Relaxed structures from a DFT study of CF3COOH adsorbed on hydroxylated anatase TiO2(001), with 4.7 terminal OH per nm²

They can include metastable forms and reference structures, such as a clean host or a free molecule. Learned potentials proposed many of the starting structures, and made any amorphous part.

A slab (C2F3H13O80Ti36), relaxed in r2SCAN+rVV10 with the first 63 atoms held:
134
Lattice="11.3252 0 0 0 11.3252 0 0 0 33" pbc="T T F"
H 8.209 0.358 5
H 1.219 0.565 5.51
H 5.074 3.08 5.616
O 7.602 0.597 5.709
H 11.316 2.146 5.725
O 0.296 0.587 5.818
O 3.492 0.589 5.821
H 3.692 1.567 5.768
H 7.426 2.144 5.76
O 11.254 3.138 5.788
O 4.137 3.077 5.883
O 7.269 3.125 5.881
O 0.017 5.879 6.621
O 3.733 5.895 6.627
O 7.56 5.909 6.598
O 11.28 9.149 6.622
O 3.805 9.166 6.598
O 7.571 9.197 6.658
Ti 11.31 4.165 7.205
Ti 3.755 10.856 7.22
Ti 7.536 10.867 7.233
Ti 3.772 4.221 7.28
Ti 7.527 4.213 7.252
Ti 11.322 10.812 7.269
Ti -0.001 7.499 7.414
Ti 3.772 7.538 7.405
Ti 7.549 7.511 7.417
O 9.453 11.131 7.65
O 5.666 11.151 7.643
O 1.909 3.917 7.657
O 9.411 4.004 7.693
O 5.644 4.198 7.778
O 5.663 7.532 7.775
O 9.434 7.519 7.785
O 1.884 7.566 7.78
O 1.871 10.9 7.752
O 3.765 3.738 9.233
O 7.541 3.722 9.218
O 11.323 3.737 9.187
O 7.551 11.246 9.197
O 11.315 11.25 9.237
O 3.781 11.277 9.204
O 3.774 7.502 9.328
O 7.546 7.479 9.333
O 11.324 7.494 9.337
Ti 1.874 3.714 9.639
Ti 9.431 3.734 9.633
Ti 5.655 11.305 9.639
Ti 9.438 11.298 9.65
Ti 5.659 3.75 9.663
Ti 1.887 7.501 9.727
Ti 5.658 7.518 9.728
Ti 9.437 7.51 9.728
Ti 1.89 11.271 9.658
O 1.877 1.839 10.058
O 5.665 1.846 10.059
O 9.434 1.844 10.06
O 1.883 5.615 10.093
O 5.657 5.631 10.125
O 9.435 5.617 10.103
O 1.894 9.389 10.119
O 5.66 9.404 10.093
O 9.427 9.398 10.096
O 1.891 11.287 11.645
O 5.658 11.297 11.623
O 9.443 11.291 11.629
O 1.877 3.724 11.674
O 5.673 3.729 11.69
O 9.425 3.727 11.682
O 1.884 7.507 11.68
O 5.652 7.522 11.695
O 9.432 7.507 11.69
Ti 1.887 9.409 12.039
Ti 5.655 9.418 12.029
Ti 9.438 9.41 12.026
Ti 1.898 1.849 12.098
Ti 5.666 1.844 12.098
Ti 9.446 1.852 12.096
Ti 1.876 5.602 12.104
Ti 5.646 5.596 12.114
Ti 9.429 5.591 12.125
O 3.772 9.432 12.433
O 7.547 9.429 12.419
O 11.324 9.402 12.428
O 0.002 1.826 12.519
O 3.784 1.847 12.535
O 7.562 1.824 12.522
O 3.769 5.625 12.528
O 7.532 5.65 12.564
O 11.31 5.614 12.554
O 1.885 1.583 14.035
O 5.688 1.575 14.036
O 1.889 5.94 14.025
O 1.882 9.397 13.994
O 5.665 9.429 13.979
O 9.432 9.396 13.973
O 9.449 1.596 14.057
O 5.628 5.784 14.1
O 9.42 5.801 14.096
Ti 7.549 9.41 14.332
Ti 11.321 9.379 14.348
Ti 3.772 9.427 14.354
Ti 0.019 1.37 14.489
Ti 3.786 1.415 14.526
Ti 7.553 1.395 14.492
Ti 3.764 6.088 14.505
Ti 7.531 6.067 14.524
Ti 11.321 6.061 14.528
O 7.54 7.75 15.101
O 3.79 7.762 15.114
O 11.294 7.753 15.146
O 7.585 11.047 15.129
O 11.3 11.031 15.129
O 3.774 11.039 15.158
O 0.084 2.467 15.936
O 3.818 2.478 15.907
O 7.55 2.531 15.914
H 0.232 4.016 15.92
H 3.776 3.47 16.014
H 7.308 4.091 15.985
O 0.178 5.017 15.954
O 3.532 5.025 15.993
O 7.453 5.078 16.051
H 2.67 5.112 16.43
H 8.264 2.601 16.583
H 10.822 2.427 16.716
H 8.327 5.297 17.24
O 9.528 3.262 17.68
O 9.051 5.446 17.963
C 9.755 4.382 18.12
F 0.639 3.761 18.697
C 10.979 4.597 19.04
F 0.115 5.842 18.994
F 10.618 4.323 20.303

A slab (C2F3H13O80Ti36), relaxed in r2SCAN+rVV10 with the first 63 atoms held:
134
Lattice="11.3252 0 0 0 11.3252 0 0 0 33" pbc="T T F"
H 8.209 0.358 5
H 1.219 0.565 5.51
H 5.074 3.08 5.616
O 7.602 0.597 5.709
H 11.316 2.146 5.725
O 0.296 0.587 5.818
O 3.492 0.589 5.821
H 3.692 1.567 5.768
H 7.426 2.144 5.76
O 11.254 3.138 5.788
O 4.137 3.077 5.883
O 7.269 3.125 5.881
O 0.017 5.879 6.621
O 3.733 5.895 6.627
O 7.56 5.909 6.598
O 11.28 9.149 6.622
O 3.805 9.166 6.598
O 7.571 9.197 6.658
Ti 11.31 4.165 7.205
Ti 3.755 10.856 7.22
Ti 7.536 10.867 7.233
Ti 3.772 4.221 7.28
Ti 7.527 4.213 7.252
Ti 11.322 10.812 7.269
Ti -0.001 7.499 7.414
Ti 3.772 7.538 7.405
Ti 7.549 7.511 7.417
O 9.453 11.131 7.65
O 5.666 11.151 7.643
O 1.909 3.917 7.657
O 9.411 4.004 7.693
O 5.644 4.198 7.778
O 5.663 7.532 7.775
O 9.434 7.519 7.785
O 1.884 7.566 7.78
O 1.871 10.9 7.752
O 3.765 3.738 9.233
O 7.541 3.722 9.218
O 11.323 3.737 9.187
O 7.551 11.246 9.197
O 11.315 11.25 9.237
O 3.781 11.277 9.204
O 3.774 7.502 9.328
O 7.546 7.479 9.333
O 11.324 7.494 9.337
Ti 1.874 3.714 9.639
Ti 9.431 3.734 9.633
Ti 5.655 11.305 9.639
Ti 9.438 11.298 9.65
Ti 5.659 3.75 9.663
Ti 1.887 7.501 9.727
Ti 5.658 7.518 9.728
Ti 9.437 7.51 9.728
Ti 1.89 11.271 9.658
O 1.877 1.839 10.058
O 5.665 1.846 10.059
O 9.434 1.844 10.06
O 1.883 5.615 10.093
O 5.657 5.631 10.125
O 9.435 5.617 10.103
O 1.894 9.389 10.119
O 5.66 9.404 10.093
O 9.427 9.398 10.096
O 1.891 11.29 11.646
O 5.659 11.294 11.621
O 9.424 11.291 11.63
O 1.873 3.723 11.672
O 5.667 3.73 11.692
O 9.432 3.727 11.682
O 1.888 7.508 11.684
O 5.657 7.52 11.693
O 9.434 7.508 11.689
Ti 1.888 9.409 12.038
Ti 5.657 9.417 12.03
Ti 9.428 9.41 12.027
Ti 1.889 1.847 12.1
Ti 5.657 1.844 12.096
Ti 9.424 1.852 12.097
Ti 1.89 5.597 12.1
Ti 5.662 5.599 12.119
Ti 9.433 5.592 12.124
O 3.772 9.433 12.433
O 7.544 9.407 12.425
O 11.32 9.423 12.424
O 3.77 1.847 12.536
O 7.548 1.828 12.52
O 11.313 1.823 12.523
O 0 5.633 12.543
O 3.776 5.629 12.528
O 7.547 5.631 12.573
O 5.672 1.542 14.024
O 1.868 1.614 14.048
O 1.895 5.894 14.036
O 1.878 9.408 13.99
O 5.662 9.419 13.983
O 9.433 9.394 13.974
O 9.425 1.597 14.058
O 5.635 5.809 14.096
O 9.458 5.81 14.092
Ti 7.546 9.373 14.345
Ti 11.318 9.414 14.336
Ti 3.772 9.428 14.352
Ti 3.774 1.415 14.525
Ti 7.532 1.359 14.499
Ti 11.323 1.405 14.485
Ti 0.014 6.087 14.504
Ti 3.783 6.089 14.503
Ti 7.552 6.038 14.552
O 7.551 7.745 15.135
O 3.767 7.762 15.112
O 11.311 7.759 15.116
O 7.582 11.021 15.137
O 11.296 11.056 15.122
O 3.757 11.04 15.158
O 3.83 2.477 15.908
O 11.32 2.556 15.899
H 0.262 4.083 15.935
O 7.454 2.439 15.956
H 3.817 3.469 16.016
H 7.362 4.014 15.963
O 3.595 5.03 16.002
O 7.51 5.001 15.978
O 0.195 5.083 16.027
H 2.764 5.147 16.484
H 10.604 2.63 16.569
H 8.023 2.377 16.745
H 10.615 5.276 17.236
O 9.389 3.245 17.681
O 9.906 5.422 17.965
C 9.187 4.366 18.128
F 6.997 3.754 18.771
F 7.525 5.842 19.013
C 7.985 4.599 19.071
F 8.381 4.351 20.332

A slab (C2F3H13O80Ti36), relaxed in r2SCAN+rVV10 with the first 63 atoms held:
134
Lattice="11.3252 0 0 0 11.3252 0 0 0 33" pbc="T T F"
H 8.209 0.358 5
H 1.219 0.565 5.51
H 5.074 3.08 5.616
O 7.602 0.597 5.709
H 11.316 2.146 5.725
O 0.296 0.587 5.818
O 3.492 0.589 5.821
H 3.692 1.567 5.768
H 7.426 2.144 5.76
O 11.254 3.138 5.788
O 4.137 3.077 5.883
O 7.269 3.125 5.881
O 0.017 5.879 6.621
O 3.733 5.895 6.627
O 7.56 5.909 6.598
O 11.28 9.149 6.622
O 3.805 9.166 6.598
O 7.571 9.197 6.658
Ti 11.31 4.165 7.205
Ti 3.755 10.856 7.22
Ti 7.536 10.867 7.233
Ti 3.772 4.221 7.28
Ti 7.527 4.213 7.252
Ti 11.322 10.812 7.269
Ti -0.001 7.499 7.414
Ti 3.772 7.538 7.405
Ti 7.549 7.511 7.417
O 9.453 11.131 7.65
O 5.666 11.151 7.643
O 1.909 3.917 7.657
O 9.411 4.004 7.693
O 5.644 4.198 7.778
O 5.663 7.532 7.775
O 9.434 7.519 7.785
O 1.884 7.566 7.78
O 1.871 10.9 7.752
O 3.765 3.738 9.233
O 7.541 3.722 9.218
O 11.323 3.737 9.187
O 7.551 11.246 9.197
O 11.315 11.25 9.237
O 3.781 11.277 9.204
O 3.774 7.502 9.328
O 7.546 7.479 9.333
O 11.324 7.494 9.337
Ti 1.874 3.714 9.639
Ti 9.431 3.734 9.633
Ti 5.655 11.305 9.639
Ti 9.438 11.298 9.65
Ti 5.659 3.75 9.663
Ti 1.887 7.501 9.727
Ti 5.658 7.518 9.728
Ti 9.437 7.51 9.728
Ti 1.89 11.271 9.658
O 1.877 1.839 10.058
O 5.665 1.846 10.059
O 9.434 1.844 10.06
O 1.883 5.615 10.093
O 5.657 5.631 10.125
O 9.435 5.617 10.103
O 1.894 9.389 10.119
O 5.66 9.404 10.093
O 9.427 9.398 10.096
O 5.644 11.285 11.599
O 9.441 11.297 11.637
O 1.865 3.724 11.673
O 5.672 3.723 11.693
O 9.431 3.727 11.68
O 1.89 7.511 11.673
O 5.657 7.518 11.7
O 9.424 7.509 11.69
O 1.886 11.293 11.654
Ti 1.883 9.412 12.041
Ti 5.652 9.408 12.031
Ti 9.432 9.414 12.029
Ti 5.652 1.824 12.077
Ti 1.883 1.858 12.105
Ti 9.439 1.863 12.099
Ti 1.882 5.61 12.098
Ti 5.661 5.585 12.122
Ti 9.433 5.599 12.127
O 3.769 9.425 12.439
O 7.542 9.435 12.424
O 11.32 9.396 12.428
O 7.554 1.825 12.51
O 11.316 1.818 12.546
O 3.766 1.858 12.525
O 3.778 5.616 12.532
O 11.317 5.616 12.543
O 7.538 5.634 12.574
O 5.664 1.371 13.953
O 1.896 6.01 13.997
O 1.877 9.397 13.994
O 5.66 9.449 13.984
O 9.429 9.404 13.973
O 1.888 1.665 14.076
O 9.416 1.687 14.093
O 5.637 5.757 14.122
O 9.439 5.825 14.085
Ti 7.544 9.412 14.341
Ti 11.316 9.398 14.348
Ti 3.769 9.422 14.36
Ti 0.004 1.418 14.522
Ti 3.791 1.401 14.499
Ti 7.539 1.388 14.464
Ti 0.009 6.088 14.513
Ti 3.768 6.084 14.496
Ti 7.545 6.053 14.547
O 7.532 7.749 15.101
O 3.809 7.76 15.117
O 11.291 7.777 15.149
O 7.593 11.048 15.138
O 11.292 11.066 15.11
O 3.73 11.044 15.163
O 4.111 2.509 15.847
O 7.124 2.567 15.806
H 0.246 4.023 15.906
O 0.258 5.028 15.914
O 3.443 4.976 15.934
O 0.035 2.496 15.978
H 6.176 2.554 16.049
H 3.859 3.474 15.955
H 7.506 4.089 16.064
O 7.59 5.086 16.072
H 2.541 5.019 16.294
H 10.73 2.555 16.731
H 8.489 5.482 17.317
O 9.664 3.498 17.735
O 9.229 5.69 17.976
C 9.938 4.611 18.135
F 0.828 3.975 18.667
F 0.373 6.086 18.826
C 11.203 4.861 18.985
F 10.898 4.695 20.281

A slab (C2F3H13O80Ti36), relaxed in r2SCAN+rVV10 with the first 63 atoms held:
134
Lattice="11.3252 0 0 0 11.3252 0 0 0 33" pbc="T T F"
H 8.209 0.358 5
H 1.219 0.565 5.51
H 5.074 3.08 5.616
O 7.602 0.597 5.709
H 11.316 2.146 5.725
O 0.296 0.587 5.818
O 3.492 0.589 5.821
H 3.692 1.567 5.768
H 7.426 2.144 5.76
O 11.254 3.138 5.788
O 4.137 3.077 5.883
O 7.269 3.125 5.881
O 0.017 5.879 6.621
O 3.733 5.895 6.627
O 7.56 5.909 6.598
O 11.28 9.149 6.622
O 3.805 9.166 6.598
O 7.571 9.197 6.658
Ti 11.31 4.165 7.205
Ti 3.755 10.856 7.22
Ti 7.536 10.867 7.233
Ti 3.772 4.221 7.28
Ti 7.527 4.213 7.252
Ti 11.322 10.812 7.269
Ti -0.001 7.499 7.414
Ti 3.772 7.538 7.405
Ti 7.549 7.511 7.417
O 9.453 11.131 7.65
O 5.666 11.151 7.643
O 1.909 3.917 7.657
O 9.411 4.004 7.693
O 5.644 4.198 7.778
O 5.663 7.532 7.775
O 9.434 7.519 7.785
O 1.884 7.566 7.78
O 1.871 10.9 7.752
O 3.765 3.738 9.233
O 7.541 3.722 9.218
O 11.323 3.737 9.187
O 7.551 11.246 9.197
O 11.315 11.25 9.237
O 3.781 11.277 9.204
O 3.774 7.502 9.328
O 7.546 7.479 9.333
O 11.324 7.494 9.337
Ti 1.874 3.714 9.639
Ti 9.431 3.734 9.633
Ti 5.655 11.305 9.639
Ti 9.438 11.298 9.65
Ti 5.659 3.75 9.663
Ti 1.887 7.501 9.727
Ti 5.658 7.518 9.728
Ti 9.437 7.51 9.728
Ti 1.89 11.271 9.658
O 1.877 1.839 10.058
O 5.665 1.846 10.059
O 9.434 1.844 10.06
O 1.883 5.615 10.093
O 5.657 5.631 10.125
O 9.435 5.617 10.103
O 1.894 9.389 10.119
O 5.66 9.404 10.093
O 9.427 9.398 10.096
O 5.645 11.287 11.606
O 9.447 11.294 11.637
O 1.87 3.72 11.671
O 5.682 3.722 11.69
O 9.425 3.724 11.676
O 1.893 7.511 11.674
O 5.645 7.52 11.703
O 9.428 7.51 11.69
O 1.883 11.292 11.652
Ti 1.884 9.41 12.04
Ti 5.644 9.41 12.041
Ti 9.429 9.414 12.035
Ti 5.67 1.831 12.074
Ti 1.884 1.856 12.103
Ti 9.439 1.865 12.092
Ti 1.879 5.607 12.095
Ti 5.67 5.588 12.122
Ti 9.427 5.6 12.123
O 7.537 9.407 12.43
O 11.32 9.371 12.439
O 7.563 1.805 12.509
O 11.318 1.819 12.548
O 3.774 1.855 12.516
O 3.777 5.603 12.525
O 11.32 5.592 12.531
O 3.764 9.419 12.466
O 7.537 5.631 12.566
O 5.679 1.454 13.976
O 1.893 6.002 13.994
O 1.877 9.446 13.988
O 5.647 9.503 13.994
O 9.432 9.453 13.98
O 1.893 1.667 14.071
O 9.424 1.72 14.094
O 5.633 5.757 14.114
O 9.444 5.832 14.063
Ti 7.535 9.415 14.347
Ti 3.749 9.433 14.393
Ti 11.317 9.387 14.355
Ti 0 1.433 14.524
Ti 3.806 1.44 14.48
Ti 7.557 1.397 14.486
Ti 0.003 6.055 14.502
Ti 3.774 6.077 14.472
Ti 7.554 6.054 14.559
O 3.833 7.762 15.078
O 7.524 7.777 15.109
O 11.272 7.761 15.102
O 7.591 11.066 15.145
O 11.313 11.1 15.112
O 3.753 11.097 15.211
O 4.029 2.506 15.877
O 7.204 2.521 15.898
O 0.217 5.003 15.907
O 3.428 4.976 15.92
H 3.82 3.487 15.967
O 7.612 5.071 16.01
O 0.017 2.452 16.057
H 0.092 4.026 16.056
H 7.564 4.081 16.071
H 6.27 2.522 16.173
H 2.5 5.009 16.209
H 2.961 0.115 16.753
O 1.893 9.373 16.799
H 0.142 2.011 16.907
O 2.198 0.206 17.382
C 1.552 10.386 17.356
F 10.668 9.61 17.677
F 11.04 0.355 18.203
C 0.248 10.444 18.182
F 0.502 10.087 19.444

A slab (C2F3H13O80Ti36), relaxed in r2SCAN+rVV10 with the first 63 atoms held:
134
Lattice="11.3252 0 0 0 11.3252 0 0 0 33" pbc="T T F"
H 8.209 0.358 5
H 1.219 0.565 5.51
H 5.074 3.08 5.616
O 7.602 0.597 5.709
H 11.316 2.146 5.725
O 0.296 0.587 5.818
O 3.492 0.589 5.821
H 3.692 1.567 5.768
H 7.426 2.144 5.76
O 11.254 3.138 5.788
O 4.137 3.077 5.883
O 7.269 3.125 5.881
O 0.017 5.879 6.621
O 3.733 5.895 6.627
O 7.56 5.909 6.598
O 11.28 9.149 6.622
O 3.805 9.166 6.598
O 7.571 9.197 6.658
Ti 11.31 4.165 7.205
Ti 3.755 10.856 7.22
Ti 7.536 10.867 7.233
Ti 3.772 4.221 7.28
Ti 7.527 4.213 7.252
Ti 11.322 10.812 7.269
Ti -0.001 7.499 7.414
Ti 3.772 7.538 7.405
Ti 7.549 7.511 7.417
O 9.453 11.131 7.65
O 5.666 11.151 7.643
O 1.909 3.917 7.657
O 9.411 4.004 7.693
O 5.644 4.198 7.778
O 5.663 7.532 7.775
O 9.434 7.519 7.785
O 1.884 7.566 7.78
O 1.871 10.9 7.752
O 3.765 3.738 9.233
O 7.541 3.722 9.218
O 11.323 3.737 9.187
O 7.551 11.246 9.197
O 11.315 11.25 9.237
O 3.781 11.277 9.204
O 3.774 7.502 9.328
O 7.546 7.479 9.333
O 11.324 7.494 9.337
Ti 1.874 3.714 9.639
Ti 9.431 3.734 9.633
Ti 5.655 11.305 9.639
Ti 9.438 11.298 9.65
Ti 5.659 3.75 9.663
Ti 1.887 7.501 9.727
Ti 5.658 7.518 9.728
Ti 9.437 7.51 9.728
Ti 1.89 11.271 9.658
O 1.877 1.839 10.058
O 5.665 1.846 10.059
O 9.434 1.844 10.06
O 1.883 5.615 10.093
O 5.657 5.631 10.125
O 9.435 5.617 10.103
O 1.894 9.389 10.119
O 5.66 9.404 10.093
O 9.427 9.398 10.096
O 5.647 11.287 11.606
O 9.427 11.299 11.637
O 1.877 3.721 11.671
O 5.661 3.724 11.694
O 9.428 3.728 11.679
O 1.9 7.506 11.686
O 5.658 7.516 11.7
O 9.419 7.514 11.681
O 1.89 11.295 11.653
Ti 1.891 9.41 12.035
Ti 5.656 9.409 12.029
Ti 9.424 9.418 12.023
Ti 5.648 1.83 12.083
Ti 1.874 1.853 12.109
Ti 9.436 1.867 12.098
Ti 1.888 5.598 12.107
Ti 5.665 5.589 12.132
Ti 9.433 5.605 12.113
O 3.775 9.431 12.433
O 7.539 9.423 12.425
O 11.32 9.417 12.403
O 3.759 1.846 12.536
O 7.548 1.818 12.512
O 11.309 1.819 12.54
O 0.001 5.629 12.508
O 3.784 5.626 12.559
O 7.538 5.621 12.579
O 5.663 1.422 13.975
O 1.886 5.871 14.048
O 9.454 5.893 14.042
O 1.883 9.407 13.98
O 5.658 9.426 13.987
O 9.43 9.394 13.967
O 1.874 1.677 14.087
O 9.41 1.714 14.095
O 5.651 5.748 14.142
Ti 7.545 9.389 14.345
Ti 11.318 9.426 14.311
Ti 3.77 9.415 14.351
Ti 3.78 1.402 14.508
Ti 7.539 1.38 14.466
Ti 11.322 1.437 14.538
Ti 0.004 6.11 14.489
Ti 3.777 6.054 14.532
Ti 7.565 6.04 14.562
O 3.772 7.738 15.1
O 7.537 7.746 15.125
O 0.005 7.781 15.084
O 7.588 11.04 15.121
O 11.303 11.061 15.087
O 3.734 11.036 15.152
O 4.041 2.48 15.887
O 7.182 2.52 15.872
H 3.882 3.467 15.988
H 7.542 4.04 16.009
O 3.586 4.989 16.026
O 7.755 5.019 16.018
O 0.012 5.155 15.994
O 11.256 2.364 16.067
H 6.256 2.485 16.173
H 10.512 2.824 16.505
H 2.83 5.079 16.628
H 9.31 4.702 17.168
H 0.969 3.349 17.322
C 11.241 4.918 17.35
O 10.05 4.235 17.611
F 10.196 7.004 17.731
O 0.995 4.202 17.799
F 1.045 6.96 17.806
C 11.257 6.271 18.103
F 11.208 6.098 19.419
